Relaxed structures from a DFT study of gaseous B(SiCl3)Cl2; name: dichloro(trichlorosilyl)borane

They can include metastable forms and fragments. An ion may have rearranged or come apart. Learned potentials proposed many of the starting structures.

The neutral form of B(SiCl3)Cl2 (1 B, 5 Cl and 1 Si atoms, singlet), relaxed in ωB97X-D3(BJ):
7
pbc="F F F"
B 0.696 -0.328 -0.921
Cl 0.556 1.475 1.813
Si -0.481 0.192 0.621
Cl -2.146 1.13 -0.071
Cl -1.045 -1.417 1.721
Cl 1.084 0.881 -2.103
Cl 1.335 -1.932 -1.06

The cation of B(SiCl3)Cl2 (1 B, 5 Cl and 1 Si atoms, charge +1, doublet), relaxed in ωB97X-D3(BJ):
7
pbc="F F F"
B -1.022 0.887 0.359
Cl 0.826 -0.527 -2.264
Si 0.729 -0.689 -0.295
Cl 0.118 -2.437 0.397
Cl 2.157 0.223 0.74
Cl -1.037 2.183 -0.692
Cl -1.77 0.359 1.755

The anion of B(SiCl3)Cl2 (1 B, 5 Cl and 1 Si atoms, charge -1, doublet), relaxed in ωB97X-D3(BJ):
7
pbc="F F F"
B 0.267 -0.295 -1.146
Cl -1.371 1.886 0.776
Si -0.128 0.221 0.645
Cl -1.118 -1.115 1.95
Cl 1.567 0.675 1.763
Cl 1.759 -1.236 -1.538
Cl -0.975 -0.136 -2.449

The neutral form of B(SiCl3)Cl (1 B, 4 Cl and 1 Si atoms, doublet), relaxed in ωB97X-D3(BJ):
6
pbc="F F F"
B -1.417 -0.052 0.508
Cl 0.238 -0.562 -2.25
Si 0.36 0.165 -0.357
Cl 1.878 -0.8 0.599
Cl 0.799 2.148 -0.41
Cl -1.859 -0.9 1.911

The cation of B(SiCl3)Cl (1 B, 4 Cl and 1 Si atoms, charge +1, singlet), relaxed in ωB97X-D3(BJ):
6
pbc="F F F"
B -0.868 -0.438 0.906
Cl -0.229 -0.503 -2.201
Si 0.465 0.234 -0.485
Cl 2.2 -0.544 0.107
Cl 0.35 2.216 -0.329
Cl -1.917 -0.965 2.002

The anion of B(SiCl3)Cl (1 B, 4 Cl and 1 Si atoms, charge -1, triplet), relaxed in ωB97X-D3(BJ):
6
pbc="F F F"
B -1.389 -0.542 0.406
Cl 0.391 -0.363 -2.361
Si 0.25 0.037 -0.32
Cl 2.044 -0.782 0.435
Cl 0.738 2.091 -0.228
Cl -2.035 -0.441 2.068
